Relaxed structures from a DFT study of Ga on Si's site at the extrinsic stacking fault on (111) in Si (Fd-3m)

They can include metastable forms, forms that only their symmetry keeps from distorting, and reference structures, such as a clean host or a free molecule. Many lattices were held, and may come from another functional. Learned potentials proposed many of the starting structures, and made any amorphous part.

A periodic cell with the fault and a point defect at one site (1 Ga and 239 Si atoms), relaxed in r2SCAN:
240
Lattice="11.54 -6.6626 0 0 13.3252 0 0 0 31.4439" pbc="T T T"
Si 5.772 -3.333 2.338
Si 9.619 -3.333 2.338
Si 0.002 -0.001 2.338
Si 3.848 -0.001 2.338
Si 7.695 -0.001 2.338
Si 1.925 3.33 2.338
Si 5.772 3.33 2.338
Si 9.619 3.331 2.338
Si 0.002 6.662 2.338
Si 3.849 6.662 2.338
Si 7.696 6.661 2.338
Si 1.925 9.993 2.338
Si 7.696 -4.443 3.123
Si 1.925 -1.111 3.124
Si 5.772 -1.111 3.122
Si 9.619 -1.112 3.122
Si 0.002 2.219 3.124
Si 3.848 2.219 3.123
Si 7.696 2.22 3.122
Si 1.925 5.55 3.122
Si 5.772 5.551 3.122
Si 9.619 5.551 3.124
Si 0.002 8.883 3.123
Si 3.848 8.883 3.122
Si 7.695 -4.442 5.478
Si 1.924 -1.111 5.478
Si 5.77 -1.11 5.476
Si 9.618 -1.112 5.476
Si 0.001 2.22 5.478
Si 3.847 2.22 5.478
Si 7.695 2.221 5.476
Si 1.924 5.551 5.476
Si 5.772 5.552 5.476
Si 9.618 5.552 5.478
Si 0.001 8.883 5.478
Si 3.847 8.884 5.476
Si 9.618 -5.553 6.265
Si 3.848 -2.221 6.263
Si 7.693 -2.221 6.261
Si 1.924 1.11 6.265
Si 5.772 1.111 6.261
Si 9.618 1.108 6.261
Si 0.001 4.441 6.263
Si 3.849 4.442 6.261
Si 7.694 4.441 6.263
Si 1.924 7.771 6.261
Si 5.77 7.774 6.261
Si 0.001 11.104 6.265
Si 9.618 -5.553 8.619
Si 3.846 -2.22 8.617
Si 7.691 -2.22 8.614
Si 1.921 1.11 8.619
Si 5.771 1.112 8.614
Si 9.617 1.108 8.614
Si 0 4.441 8.617
Si 3.849 4.443 8.614
Si 7.694 4.442 8.617
Si 1.923 7.771 8.614
Si 5.768 7.775 8.614
Si 0 11.107 8.619
Si 5.769 -3.33 9.403
Si 9.613 -3.329 9.399
Si 0 0 9.415
Si 3.849 0.003 9.4
Si 7.693 0 9.402
Si 1.927 3.333 9.399
Si 5.771 3.332 9.403
Si 9.617 3.328 9.399
Si 0 6.662 9.403
Si 3.846 6.663 9.402
Si 7.69 6.665 9.399
Si 1.923 9.99 9.399
Si 9.616 -3.329 11.749
Si 3.847 0 11.749
Si 1.922 3.333 11.749
Si 9.615 3.332 11.749
Si 7.691 6.662 11.748
Si 1.924 9.994 11.748
Si 5.771 -3.331 11.757
Si -0.001 0 11.769
Si 7.693 0.001 11.755
Si 5.768 3.331 11.757
Si -0.001 6.665 11.757
Si 3.845 6.664 11.755
Si 7.695 -4.443 12.547
Si 1.934 -1.117 12.546
Si 5.77 -1.11 12.549
Si 9.616 -1.109 12.548
Si -0.001 2.234 12.546
Si 3.843 2.22 12.547
Si 7.693 2.222 12.549
Si 9.604 5.547 12.547
Si 1.923 5.553 12.549
Si 5.768 5.553 12.548
Si 0 8.887 12.547
Si 3.846 8.884 12.548
Si 7.701 -4.445 14.92
Si 11.539 -4.415 14.903
Si 1.943 -1.121 14.903
Si 5.778 -1.11 14.921
Si 9.612 -1.101 14.92
Si 3.837 2.217 14.92
Si 7.686 2.214 14.921
Si 11.539 2.231 14.92
Si 9.594 5.541 14.903
Si 1.926 5.562 14.921
Si 5.759 5.552 14.92
Si 3.851 8.877 14.921
Ga 11.539 -6.661 15.714
Si 5.775 -3.333 15.706
Si 9.625 -3.32 15.701
Si 3.85 -0.011 15.701
Si 7.692 0.001 15.71
Si 1.914 3.343 15.701
Si 5.763 3.329 15.706
Si 9.602 3.335 15.701
Si -0.001 6.67 15.706
Si 3.846 6.664 15.71
Si 7.687 6.651 15.7
Si 1.935 9.998 15.7
Si 11.539 -6.662 18.081
Si 5.77 -3.331 18.058
Si 9.618 -3.338 18.055
Si 3.838 0.003 18.055
Si 7.693 0.001 18.06
Si 1.919 3.324 18.055
Si 5.768 3.332 18.058
Si 9.622 3.339 18.054
Si -0.001 6.665 18.058
Si 3.846 6.663 18.06
Si 7.701 6.665 18.054
Si 1.917 10.001 18.054
Si 3.844 -2.219 18.846
Si 7.697 -2.222 18.846
Si 5.765 1.109 18.846
Si 9.616 1.117 18.846
Si -0.001 4.441 18.846
Si 3.841 4.44 18.846
Si 7.694 4.443 18.846
Si 1.923 7.779 18.846
Si 5.774 7.771 18.846
Si 9.623 -5.555 18.867
Si 1.914 1.107 18.867
Si 0 11.114 18.866
Si 9.609 -5.547 21.232
Si 3.845 -2.22 21.219
Si 7.693 -2.221 21.22
Si 1.93 1.115 21.232
Si 5.769 1.111 21.22
Si 9.616 1.111 21.219
Si -0.001 4.441 21.22
Si 3.846 4.442 21.219
Si 7.693 4.443 21.219
Si 1.923 7.774 21.219
Si 5.77 7.773 21.219
Si -0.001 11.097 21.232
Si 5.768 -3.33 22.009
Si 9.615 -3.328 22.017
Si -0.001 0.001 22.01
Si 3.849 0 22.017
Si 7.693 0 22.009
Si 1.923 3.335 22.017
Si 5.77 3.332 22.009
Si 9.614 3.33 22.017
Si -0.001 6.663 22.01
Si 3.846 6.664 22.009
Si 7.69 6.662 22.017
Si 1.925 9.993 22.017
Si 5.771 -3.332 24.363
Si 9.617 -3.328 24.368
Si 0 0 24.362
Si 3.849 -0.002 24.367
Si 7.693 0 24.363
Si 1.923 3.334 24.367
Si 5.77 3.331 24.363
Si 9.614 3.33 24.367
Si 0 6.663 24.363
Si 3.847 6.663 24.363
Si 7.691 6.661 24.368
Si 1.926 9.993 24.367
Si 7.694 -4.442 25.149
Si 1.923 -1.11 25.149
Si 0 2.221 25.149
Si 3.847 2.221 25.149
Si 9.617 5.552 25.149
Si 0 8.884 25.149
Si 5.772 -1.112 25.15
Si 9.617 -1.108 25.151
Si 7.691 2.22 25.151
Si 1.923 5.554 25.151
Si 5.768 5.551 25.151
Si 3.849 8.883 25.151
Si 7.695 -4.443 27.503
Si 1.925 -1.112 27.503
Si 5.773 -1.112 27.504
Si 9.618 -1.11 27.505
Si 0.001 2.22 27.503
Si 3.848 2.22 27.503
Si 7.694 2.219 27.504
Si 1.925 5.553 27.504
Si 5.77 5.55 27.505
Si 9.618 5.551 27.503
Si 0.001 8.883 27.503
Si 3.849 8.882 27.504
Si 9.618 -5.553 28.288
Si 3.848 -2.222 28.288
Si 7.695 -2.222 28.289
Si 1.925 1.109 28.288
Si 5.771 1.109 28.289
Si 9.618 1.11 28.289
Si 0.001 4.441 28.288
Si 3.847 4.44 28.289
Si 7.694 4.441 28.289
Si 1.925 7.773 28.289
Si 5.772 7.772 28.289
Si 0.001 11.104 28.288
Si 9.619 -5.554 30.643
Si 3.849 -2.222 30.643
Si 7.696 -2.223 30.643
Si 1.925 1.109 30.642
Si 5.772 1.109 30.643
Si 9.619 1.11 30.643
Si 0.002 4.44 30.643
Si 3.848 4.44 30.643
Si 7.695 4.44 30.643
Si 1.926 7.772 30.643
Si 5.773 7.771 30.644
Si 0.002 11.103 30.642
Si 5.773 -3.333 31.428
Si 9.619 -3.333 31.428
Si 0.002 -0.001 31.428
Si 3.848 -0.002 31.428
Si 7.696 -0.001 31.427
Si 1.925 3.329 31.428
Si 5.772 3.33 31.428
Si 9.619 3.33 31.428
Si 0.002 6.661 31.428
Si 3.849 6.661 31.428
Si 7.696 6.661 31.428
Si 1.925 9.993 31.428

A periodic cell with the fault and a point defect at one site (1 Ga and 239 Si atoms), relaxed in r2SCAN:
240
Lattice="11.54 -6.6626 0 0 13.3252 0 0 0 31.4439" pbc="T T T"
Si 9.615 -3.332 2.338
Si 0 0 2.336
Si 3.846 -0.001 2.338
Si 7.691 0 2.336
Si 11.539 0 2.338
Si 1.922 3.331 2.338
Si 5.769 3.331 2.338
Si 9.616 3.331 2.338
Si 3.846 6.661 2.336
Si 7.693 6.662 2.338
Si 1.922 9.993 2.338
Si 5.769 9.993 2.338
Si 7.692 -4.442 3.125
Si 5.769 -1.111 3.122
Si 9.614 -1.11 3.121
Si -0.001 2.22 3.123
Si 3.846 2.22 3.124
Si 7.693 2.22 3.122
Si 1.922 5.552 3.122
Si 5.769 5.552 3.123
Si 9.618 5.553 3.121
Si -0.001 8.883 3.125
Si 3.846 8.88 3.121
Si 1.922 12.214 3.123
Si 7.693 -4.442 5.48
Si 1.924 -1.111 5.477
Si 5.77 -1.111 5.477
Si 9.613 -1.109 5.474
Si 0 2.221 5.477
Si 3.847 2.221 5.478
Si 7.694 2.221 5.477
Si 1.923 5.552 5.477
Si 5.771 5.552 5.477
Si 9.62 5.554 5.474
Si 0 8.883 5.48
Si 3.847 8.879 5.474
Si 9.618 -5.552 6.265
Si 7.693 -2.221 6.265
Si 11.536 -2.219 6.256
Si 1.923 1.11 6.263
Si 5.771 1.109 6.262
Si 9.616 1.111 6.265
Si 3.847 4.442 6.262
Si 7.698 4.444 6.256
Si 1.923 7.772 6.265
Si 5.77 7.772 6.265
Si 0.001 11.105 6.265
Si 3.847 11.099 6.256
Si 9.619 -5.552 8.62
Si 7.693 -2.22 8.62
Si 11.535 -2.218 8.607
Si 1.925 1.111 8.616
Si 5.77 1.111 8.616
Si 9.617 1.111 8.62
Si 3.848 4.441 8.616
Si 7.7 4.445 8.607
Si 1.925 7.772 8.62
Si 5.771 7.772 8.621
Si 0.002 11.105 8.621
Si 3.848 11.098 8.607
Si 5.77 -3.332 9.404
Si 9.618 -3.33 9.404
Si 0.003 0.002 9.408
Si 3.848 -0.011 9.392
Si 7.692 0.001 9.407
Si 1.914 3.337 9.392
Si 5.781 3.337 9.391
Si 9.618 3.333 9.405
Si 0 6.662 9.404
Si 3.847 6.66 9.408
Si 7.696 6.662 9.404
Si 1.925 9.993 9.404
Si 3.847 0.01 11.737
Si 1.932 3.327 11.736
Si 5.765 3.328 11.735
Si 5.77 -3.326 11.758
Si 9.622 -3.333 11.758
Si 0.005 0.002 11.762
Si 7.691 0.002 11.762
Si 9.614 3.33 11.758
Si 0.005 6.659 11.758
Si 3.848 6.658 11.762
Si 7.692 6.66 11.758
Si 1.925 9.998 11.758
Si 7.694 -4.442 12.547
Si 9.617 -1.11 12.548
Si 3.849 2.222 12.517
Si 9.62 5.553 12.549
Si 0.001 8.883 12.547
Si 3.848 8.882 12.548
Si 1.933 -1.106 12.551
Si 5.763 -1.105 12.552
Si 0.009 2.226 12.552
Si 7.686 2.226 12.552
Si 1.925 5.542 12.552
Si 5.772 5.543 12.552
Si 7.695 -4.441 14.919
Si 11.537 -4.428 14.926
Si 5.762 -1.122 14.925
Si 9.613 -1.107 14.92
Ga 3.848 2.22 14.905
Si 7.7 2.235 14.926
Si 1.91 5.55 14.926
Si 5.786 5.55 14.926
Si 9.624 5.556 14.921
Si 0.001 8.884 14.919
Si 3.848 8.877 14.92
Si 1.935 12.204 14.925
Si 9.609 -3.329 15.708
Si 0.011 0.005 15.705
Si 3.848 -0.021 15.72
Si 7.686 0.005 15.704
Si 11.535 0.007 15.708
Si 1.907 3.342 15.72
Si 5.79 3.342 15.719
Si 9.627 3.334 15.708
Si 3.848 6.653 15.704
Si 7.701 6.67 15.708
Si 1.922 9.985 15.708
Si 5.774 9.985 15.708
Si 9.618 -3.329 18.059
Si 0.005 0.002 18.056
Si 3.848 -0.017 18.057
Si 7.691 0.002 18.056
Si 1.91 3.34 18.056
Si 5.786 3.339 18.056
Si 9.618 3.334 18.059
Si -0.001 6.662 18.059
Si 3.848 6.659 18.056
Si 7.697 6.661 18.059
Si 1.927 9.992 18.059
Si 5.769 9.992 18.059
Si 9.62 -5.551 18.849
Si 7.693 -2.22 18.848
Si 1.93 1.114 18.843
Si 5.766 1.113 18.843
Si 9.616 1.111 18.848
Si 3.848 4.436 18.842
Si 1.924 7.771 18.848
Si 5.771 7.771 18.848
Si 0.003 11.105 18.848
Si 11.536 -2.218 18.864
Si 7.699 4.444 18.864
Si 3.848 11.099 18.864
Si 9.618 -5.552 21.221
Si 7.693 -2.221 21.221
Si 11.535 -2.218 21.231
Si 1.924 1.11 21.216
Si 5.77 1.11 21.216
Si 9.617 1.111 21.221
Si 3.847 4.441 21.215
Si 7.7 4.445 21.23
Si 1.924 7.772 21.221
Si 5.771 7.772 21.221
Si 0.002 11.104 21.221
Si 3.847 11.098 21.231
Si 5.773 -3.334 22.015
Si 9.614 -3.332 22.016
Si 0.003 0.001 22.01
Si 3.847 -0.001 22.009
Si 7.692 0.001 22.01
Si 1.924 3.331 22.009
Si 5.771 3.331 22.009
Si 9.62 3.331 22.015
Si -0.001 6.665 22.015
Si 3.847 6.66 22.01
Si 7.695 6.665 22.016
Si 1.922 9.991 22.016
Si 5.771 -3.333 24.367
Si 9.615 -3.333 24.367
Si 0 -0.001 24.363
Si 3.846 0 24.362
Si 7.693 0 24.363
Si 1.923 3.331 24.361
Si 5.77 3.331 24.361
Si 9.618 3.33 24.367
Si 0 6.664 24.367
Si 3.847 6.662 24.363
Si 7.693 6.664 24.367
Si 1.922 9.992 24.367
Si 1.924 -1.111 25.148
Si 5.77 -1.111 25.148
Si 9.616 -1.111 25.149
Si 0 2.22 25.148
Si 3.847 2.22 25.147
Si 7.693 2.221 25.148
Si 1.923 5.551 25.148
Si 5.77 5.551 25.148
Si 9.617 5.552 25.149
Si 3.847 8.883 25.149
Si 7.693 -4.442 25.154
Si 0 8.883 25.154
Si 1.922 -1.111 27.502
Si 5.769 -1.111 27.502
Si 9.615 -1.111 27.503
Si -0.001 2.22 27.502
Si 3.846 2.22 27.501
Si 7.692 2.22 27.502
Si 1.922 5.551 27.502
Si 5.769 5.551 27.502
Si 9.616 5.552 27.504
Si -0.001 8.883 27.507
Si 3.846 8.882 27.503
Si 7.692 8.883 27.507
Si 9.616 -5.553 28.289
Si 3.846 -2.222 28.288
Si 7.692 -2.221 28.289
Si 1.923 1.11 28.287
Si 5.769 1.11 28.287
Si 9.615 1.11 28.289
Si -0.001 4.441 28.288
Si 3.846 4.441 28.287
Si 7.692 4.441 28.288
Si 1.923 7.772 28.289
Si 5.769 7.772 28.289
Si -0.001 11.104 28.289
Si 7.691 -2.222 30.643
Si 11.538 -2.222 30.643
Si 1.922 1.11 30.641
Si 5.768 1.11 30.641
Si 9.615 1.11 30.643
Si 3.845 4.44 30.641
Si 7.692 4.441 30.643
Si 11.539 4.441 30.643
Si 1.922 7.772 30.643
Si 5.768 7.772 30.643
Si 9.615 7.772 30.643
Si 3.845 11.103 30.642
Si 9.615 -3.332 31.428
Si -0.001 0 31.426
Si 3.845 -0.001 31.427
Si 7.691 0 31.426
Si 11.538 -0.001 31.427
Si 1.922 3.33 31.427
Si 5.768 3.33 31.427
Si 9.615 3.331 31.428
Si 3.845 6.661 31.427
Si 7.692 6.662 31.428
Si 1.922 9.993 31.428
Si 5.768 9.993 31.428

A periodic cell with the fault and a point defect at one site (1 Ga and 239 Si atoms), relaxed in r2SCAN:
240
Lattice="11.54 -6.6626 0 0 13.3252 0 0 0 31.4439" pbc="T T T"
Si 5.769 -3.331 2.338
Si 9.615 -3.331 2.338
Si 0.001 0.001 2.335
Si 3.846 0.001 2.338
Si 7.691 0.002 2.335
Si 1.923 3.332 2.338
Si 5.769 3.332 2.338
Si 9.616 3.332 2.338
Si -0.001 6.663 2.338
Si 3.846 6.661 2.335
Si 7.692 6.663 2.338
Si 1.922 9.994 2.338
Si 7.692 -4.441 3.125
Si 1.922 -1.109 3.123
Si 5.769 -1.109 3.123
Si 9.613 -1.108 3.119
Si -0.001 2.221 3.123
Si 3.846 2.222 3.126
Si 7.692 2.221 3.123
Si 1.923 5.553 3.123
Si 5.769 5.553 3.123
Si 9.618 5.554 3.119
Si -0.001 8.884 3.125
Si 3.846 8.881 3.119
Si 7.693 -4.442 5.48
Si 1.924 -1.11 5.477
Si 5.769 -1.11 5.477
Si 9.612 -1.108 5.472
Si 0.001 2.221 5.477
Si 3.846 2.22 5.481
Si 7.692 2.221 5.478
Si 1.924 5.55 5.478
Si 5.77 5.551 5.478
Si 9.621 5.554 5.472
Si 0 8.883 5.48
Si 3.847 8.877 5.472
Si 9.618 -5.552 6.264
Si 7.692 -2.22 6.264
Si 11.533 -2.218 6.254
Si 1.923 1.11 6.269
Si 5.77 1.11 6.269
Si 9.615 1.111 6.264
Si 3.847 4.441 6.269
Si 7.7 4.445 6.254
Si 1.923 7.771 6.264
Si 5.77 7.771 6.265
Si 0.001 11.105 6.264
Si 3.846 11.096 6.254
Si 9.619 -5.552 8.619
Si 7.692 -2.221 8.62
Si 11.536 -2.219 8.603
Si 1.929 1.112 8.624
Si 5.765 1.112 8.624
Si 9.615 1.11 8.62
Si 3.847 4.434 8.624
Si 7.698 4.443 8.604
Si 1.924 7.77 8.619
Si 5.77 7.769 8.62
Si 0.002 11.105 8.62
Si 3.847 11.097 8.603
Si 9.617 -3.33 9.404
Si 0.004 0.001 9.407
Si 3.847 -0.019 9.406
Si 7.69 0.001 9.408
Si 11.538 -0.002 9.403
Si 1.909 3.339 9.406
Si 5.785 3.338 9.406
Si 9.617 3.333 9.404
Si 3.846 6.657 9.407
Si 7.696 6.661 9.403
Si 1.925 9.991 9.404
Si 5.768 9.991 9.403
Si 3.847 -0.024 11.745
Si 1.905 3.34 11.745
Si 5.789 3.341 11.745
Si 9.608 -3.331 11.757
Si 0.01 0.003 11.761
Si 7.685 0.004 11.761
Si 11.533 0.005 11.757
Si 9.626 3.332 11.757
Si 3.847 6.649 11.761
Si 7.701 6.667 11.757
Si 1.921 9.982 11.757
Si 5.774 9.982 11.757
Si 11.536 -4.43 12.54
Si 5.761 -1.124 12.539
Si 9.611 -1.109 12.545
Si 7.699 2.234 12.54
Si 1.908 5.548 12.54
Si 5.786 5.548 12.541
Si 9.623 5.554 12.545
Si 0 8.882 12.547
Si 3.848 8.875 12.545
Si 7.694 8.881 12.547
Si 1.934 12.201 12.54
Ga 3.847 2.219 12.558
Si 7.694 -4.443 14.919
Si 1.932 -1.108 14.914
Si 5.762 -1.106 14.913
Si 9.616 -1.111 14.917
Si 0.008 2.224 14.914
Si 3.848 2.219 14.946
Si 7.686 2.224 14.914
Si 1.925 5.54 14.914
Si 5.771 5.541 14.915
Si 9.619 5.551 14.918
Si 0.001 8.881 14.919
Si 3.848 8.88 14.917
Si 5.77 -3.328 15.707
Si 9.621 -3.334 15.707
Si 0.004 0 15.704
Si 3.847 0.008 15.728
Si 7.691 0 15.703
Si 1.932 3.324 15.728
Si 5.763 3.325 15.728
Si 9.614 3.328 15.707
Si 0.005 6.657 15.707
Si 3.848 6.657 15.704
Si 7.691 6.658 15.707
Si 1.925 9.996 15.707
Si 9.618 -3.332 18.058
Si 0.003 0 18.056
Si 3.848 -0.012 18.07
Si 7.692 0 18.056
Si 1.915 3.335 18.07
Si 5.78 3.335 18.07
Si 9.618 3.331 18.058
Si 0 6.661 18.058
Si 3.848 6.659 18.056
Si 7.696 6.66 18.058
Si 1.926 9.992 18.058
Si 5.77 9.992 18.058
Si 9.619 -5.553 18.847
Si 7.693 -2.222 18.847
Si 9.617 1.109 18.847
Si 1.924 7.771 18.847
Si 5.771 7.77 18.847
Si 0.002 11.103 18.847
Si 11.536 -2.219 18.859
Si 1.925 1.109 18.851
Si 5.77 1.109 18.851
Si 3.848 4.439 18.851
Si 7.7 4.443 18.86
Si 3.848 11.097 18.86
Si 9.618 -5.553 21.22
Si 7.693 -2.222 21.22
Si 11.537 -2.219 21.228
Si 1.923 1.109 21.223
Si 5.771 1.109 21.223
Si 9.617 1.11 21.22
Si 3.847 4.442 21.222
Si 7.698 4.443 21.229
Si 1.923 7.772 21.22
Si 5.771 7.771 21.22
Si 0.001 11.104 21.22
Si 3.847 11.099 21.228
Si 9.615 -3.333 22.013
Si 0 -0.001 22.011
Si 3.847 -0.002 22.012
Si 7.694 -0.001 22.012
Si 1.923 3.331 22.011
Si 5.771 3.331 22.012
Si 9.619 3.33 22.014
Si 0 6.664 22.013
Si 3.847 6.662 22.011
Si 7.695 6.664 22.013
Si 1.922 9.991 22.013
Si 5.772 9.991 22.013
Si 5.771 -3.332 24.365
Si 9.615 -3.332 24.365
Si -0.001 0 24.364
Si 3.846 0 24.364
Si 7.694 0 24.364
Si 1.923 3.332 24.363
Si 5.77 3.332 24.363
Si 9.617 3.331 24.365
Si -0.001 6.664 24.365
Si 3.846 6.663 24.363
Si 7.693 6.664 24.365
Si 1.922 9.993 24.365
Si 1.923 -1.111 25.148
Si 5.77 -1.111 25.149
Si 9.617 -1.111 25.149
Si 0 2.221 25.148
Si 3.846 2.221 25.147
Si 7.693 2.221 25.149
Si 1.923 5.552 25.148
Si 5.77 5.552 25.148
Si 9.616 5.552 25.149
Si 3.846 8.884 25.149
Si 7.693 -4.442 25.152
Si 0 8.883 25.152
Si 7.692 -4.441 27.505
Si 11.539 -4.441 27.502
Si 1.922 -1.11 27.502
Si 5.769 -1.11 27.503
Si 9.616 -1.11 27.504
Si 3.846 2.222 27.501
Si 7.692 2.222 27.503
Si 11.539 2.222 27.505
Si 1.922 5.553 27.503
Si 5.769 5.553 27.503
Si 9.615 5.553 27.503
Si 3.845 8.885 27.503
Si 9.616 -5.551 28.288
Si 3.845 -2.22 28.288
Si 7.692 -2.22 28.289
Si 1.923 1.112 28.286
Si 5.768 1.112 28.287
Si 9.615 1.111 28.289
Si -0.001 4.442 28.288
Si 3.845 4.442 28.287
Si 7.692 4.443 28.288
Si 11.539 4.443 28.288
Si 1.922 7.774 28.289
Si 5.769 7.774 28.289
Si 9.615 -5.551 30.643
Si 3.845 -2.219 30.643
Si 7.692 -2.219 30.643
Si 11.539 -2.22 30.643
Si 1.922 1.112 30.641
Si 5.768 1.112 30.641
Si 9.615 1.112 30.643
Si 3.845 4.442 30.641
Si 7.692 4.443 30.643
Si 11.539 4.443 30.642
Si 1.922 7.774 30.643
Si 5.768 7.774 30.643
Si 5.769 -3.33 31.428
Si 9.615 -3.33 31.428
Si 0 0.002 31.425
Si 3.845 0.002 31.427
Si 7.691 0.002 31.426
Si 11.539 0.001 31.428
Si 1.922 3.332 31.427
Si 5.768 3.333 31.428
Si 9.615 3.333 31.428
Si 3.845 6.663 31.426
Si 7.692 6.664 31.428
Si 1.922 9.995 31.428
